Relaxed structures: Fm-3m AgCl(100) on I4/mmm Sr2TiO4(001)

5 cells of AgCl(100) on 5 of Sr2TiO4(001), with [03-1] along [2-10]; the film is strained by −0.2% and −0.2% in the plane and +0.4% along its normal. The learned potential PET-MAD placed the film on the substrate, for up to three pairs of terminations. DFT then relaxed up to 6 Å on each side of the interface, with the rest of the substrate held and the rest of the film rigid, and the same atoms of each slab alone.

The interface (40 Ag, 40 Cl, 60 O, 30 Sr and 15 Ti atoms), relaxed in r2SCAN+rVV10:
185
Lattice="3.8813 7.7626 0 -7.7626 3.8813 0 0 0 53.76" pbc="T T F"
O -3.888 3.88 7.457
O -0.007 3.88 7.457
O -3.888 7.762 7.457
O -0.007 7.762 7.457
O 3.874 7.762 7.457
Sr -1.936 1.946 7.623
Sr -5.817 5.828 7.623
Sr -1.936 5.828 7.623
Sr 1.946 5.828 7.623
Sr -1.936 9.709 7.623
Ti 0.002 0.004 9.396
O -3.884 1.941 9.409
O -0.003 1.942 9.409
O -5.825 3.882 9.41
Ti -3.879 3.885 9.396
O -1.944 3.882 9.41
Ti 0.002 3.885 9.396
O 1.937 3.883 9.41
O -3.884 5.823 9.409
O -0.003 5.823 9.409
Ti -3.879 7.767 9.396
O -1.944 7.764 9.41
Ti 0.002 7.767 9.396
O 1.937 7.764 9.41
O -3.884 9.704 9.409
Sr -1.939 1.944 11.255
Sr -5.82 5.825 11.255
Sr -1.939 5.825 11.255
Sr 1.942 5.825 11.255
Sr -1.939 9.706 11.255
O -3.886 3.882 11.41
O -0.005 3.882 11.41
O -3.886 7.764 11.41
O -0.005 7.763 11.41
O 3.876 7.763 11.41
O -1.941 1.941 13.723
O -5.822 5.822 13.723
O -1.941 5.822 13.723
O 1.941 5.822 13.723
O -1.941 9.703 13.723
Sr 0 0 13.881
Sr -3.881 3.881 13.881
Sr 0 3.881 13.881
Sr -3.881 7.763 13.881
Sr 0 7.763 13.881
O -3.881 1.941 15.712
Ti -1.941 1.941 15.712
O 0 1.941 15.712
O -5.822 3.881 15.712
O -1.941 3.881 15.712
O 1.941 3.881 15.712
Ti -5.822 5.822 15.712
O -3.881 5.822 15.712
Ti -1.941 5.822 15.712
O 0 5.822 15.712
Ti 1.941 5.822 15.712
O -1.941 7.763 15.712
O 1.941 7.763 15.712
O -3.881 9.703 15.712
Ti -1.941 9.703 15.712
Sr 0 0 17.543
Sr -3.881 3.881 17.543
Sr 0 3.881 17.543
Sr -3.881 7.763 17.543
Sr 0 7.763 17.543
O -1.941 1.941 17.702
O -5.822 5.822 17.702
O -1.941 5.822 17.702
O 1.941 5.822 17.702
O -1.941 9.703 17.702
O 0.003 0.004 19.995
O -3.886 3.928 19.981
O 0.043 3.887 20.045
O 0.002 7.716 19.976
O -3.927 7.751 20.044
Sr -1.945 1.916 20.16
Sr -5.823 5.784 20.17
Sr -1.941 5.822 20.162
Sr 1.939 5.859 20.169
Sr -1.934 9.731 20.16
O -3.882 1.94 21.901
Ti -0.001 0.001 22.047
O 0.008 1.958 22.035
O -5.827 3.883 21.986
Ti -3.885 3.868 22.015
O -1.932 3.889 21.979
Ti -0.008 3.884 21.982
O -3.892 5.828 22.044
O 0.01 5.815 22.033
Ti -3.873 7.765 21.978
O -1.95 7.755 21.975
Ti 0.006 7.776 22.011
O 1.945 7.763 21.975
O -3.889 9.688 22.024
O 1.94 3.881 22.124
Sr -1.94 1.931 23.827
Sr -5.802 5.83 23.84
Sr -1.942 5.83 23.784
Sr 1.926 5.809 23.841
Sr -1.937 9.716 23.825
O -3.9 3.783 23.9
O 0.019 7.846 23.893
O 3.871 7.76 23.929
O -0.096 3.913 24.062
O -3.787 7.746 24.055
Ag -3.16 7.527 26.243
Ag -0.687 4.238 26.252
Cl -1.216 1.519 26.795
Cl 1.957 3.979 26.808
Cl -2.648 10.263 26.792
Ag -3.875 2.025 26.947
Cl -3.433 4.782 26.862
Cl -0.472 7.018 26.89
Ag -6.153 5.136 27.103
Ag 2.279 6.664 27.084
Cl -0.716 4.303 29.526
Ag -1.178 1.686 29.626
Cl -3.9 2.03 29.648
Ag 1.924 3.965 29.612
Ag -3.402 4.773 29.584
Ag -0.509 7.034 29.592
Cl -3.2 7.491 29.552
Ag -2.742 10.115 29.615
Cl -6.213 5.062 29.703
Cl 2.298 6.749 29.699
Cl -1.196 1.64 32.38
Ag -3.913 2.028 32.38
Cl 1.909 3.969 32.38
Ag -0.808 4.357 32.38
Cl -3.525 4.745 32.38
Ag -6.242 5.133 32.38
Ag 2.297 6.685 32.38
Cl -0.42 7.074 32.38
Ag -3.137 7.462 32.38
Cl -2.748 10.179 32.38
Ag -1.196 1.64 35.142
Cl -3.913 2.028 35.142
Ag 1.909 3.969 35.142
Cl -0.808 4.357 35.142
Ag -3.525 4.745 35.142
Cl -6.242 5.133 35.142
Cl 2.297 6.685 35.142
Ag -0.42 7.074 35.142
Cl -3.137 7.462 35.142
Ag -2.748 10.179 35.142
Cl -1.196 1.64 37.904
Ag -3.913 2.028 37.904
Cl 1.909 3.969 37.904
Ag -0.808 4.357 37.904
Cl -3.525 4.745 37.904
Ag -6.242 5.133 37.904
Ag 2.297 6.685 37.904
Cl -0.42 7.074 37.904
Ag -3.137 7.462 37.904
Cl -2.748 10.179 37.904
Ag -1.196 1.64 40.666
Cl -3.913 2.028 40.666
Ag 1.909 3.969 40.666
Cl -0.808 4.357 40.666
Ag -3.525 4.745 40.666
Cl -6.242 5.133 40.666
Cl 2.297 6.685 40.666
Ag -0.42 7.074 40.666
Cl -3.137 7.462 40.666
Ag -2.748 10.179 40.666
Cl -1.161 1.662 43.389
Cl 1.944 3.99 43.389
Cl -3.49 4.767 43.389
Cl -0.385 7.095 43.389
Cl -2.714 10.2 43.389
Ag -3.881 2.047 43.526
Ag -0.776 4.376 43.526
Ag -6.21 5.152 43.526
Ag 2.329 6.705 43.526
Ag -3.104 7.481 43.526
Ag -1.175 1.657 46.09
Ag 1.93 3.985 46.09
Ag -3.503 4.762 46.09
Ag -0.398 7.09 46.09
Ag -2.727 10.195 46.09
Cl -3.889 2.05 46.308
Cl -0.784 4.378 46.308
Cl -6.218 5.155 46.308
Cl 2.321 6.707 46.308
Cl -3.113 7.484 46.308

The strained slab of Fm-3m AgCl(100) alone (40 Ag and 40 Cl atoms), relaxed in r2SCAN+rVV10:
80
Lattice="3.8813 7.7626 0 -7.7626 3.8813 0 0 0 33.6" pbc="T T F"
Cl -1.684 2.257 7.047
Cl -4.016 5.367 7.044
Cl 1.422 4.588 7.052
Cl -0.901 7.687 7.057
Cl -3.231 10.791 7.055
Ag -4.451 2.723 7.412
Ag -1.355 5.05 7.415
Ag -6.787 5.829 7.418
Ag 1.762 7.376 7.407
Ag -3.678 8.153 7.412
Ag -3.564 4.752 9.745
Ag -1.236 1.647 9.752
Ag 1.868 3.978 9.753
Ag -0.461 7.082 9.76
Ag -2.79 10.185 9.762
Cl -3.96 2.049 9.97
Cl -0.855 4.372 9.97
Cl -6.287 5.15 9.97
Cl 2.249 6.706 9.97
Cl -3.186 7.476 9.97
Cl -1.247 1.651 12.67
Ag -3.964 2.04 12.67
Cl 1.858 3.98 12.67
Ag -0.859 4.368 12.67
Cl -3.576 4.756 12.67
Ag -6.293 5.145 12.67
Ag 2.246 6.697 12.67
Cl -0.471 7.085 12.67
Ag -3.188 7.473 12.67
Cl -2.8 10.19 12.67
Ag -1.247 1.651 15.432
Cl -3.964 2.04 15.432
Ag 1.858 3.98 15.432
Cl -0.859 4.368 15.432
Ag -3.576 4.756 15.432
Cl -6.293 5.145 15.432
Cl 2.246 6.697 15.432
Ag -0.471 7.085 15.432
Cl -3.188 7.473 15.432
Ag -2.8 10.19 15.432
Cl -1.247 1.651 18.195
Ag -3.964 2.04 18.195
Cl 1.858 3.98 18.195
Ag -0.859 4.368 18.195
Cl -3.576 4.756 18.195
Ag -6.293 5.145 18.195
Ag 2.246 6.697 18.195
Cl -0.471 7.085 18.195
Ag -3.188 7.473 18.195
Cl -2.8 10.19 18.195
Ag -1.247 1.651 20.957
Cl -3.964 2.04 20.957
Ag 1.858 3.98 20.957
Cl -0.859 4.368 20.957
Ag -3.576 4.756 20.957
Cl -6.293 5.145 20.957
Cl 2.246 6.697 20.957
Ag -0.471 7.085 20.957
Cl -3.188 7.473 20.957
Ag -2.8 10.19 20.957
Cl -1.213 1.673 23.679
Cl 1.892 4.002 23.679
Cl -3.542 4.779 23.679
Cl -0.437 7.107 23.679
Cl -2.765 10.212 23.679
Ag -3.932 2.059 23.816
Ag -0.827 4.388 23.816
Ag -6.261 5.164 23.816
Ag 2.278 6.717 23.816
Ag -3.156 7.493 23.816
Ag -1.226 1.668 26.38
Ag 1.879 3.997 26.38
Ag -3.555 4.774 26.38
Ag -0.45 7.102 26.38
Ag -2.779 10.207 26.38
Cl -3.941 2.061 26.599
Cl -0.836 4.39 26.599
Cl -6.27 5.167 26.599
Cl 2.269 6.719 26.599
Cl -3.165 7.495 26.599
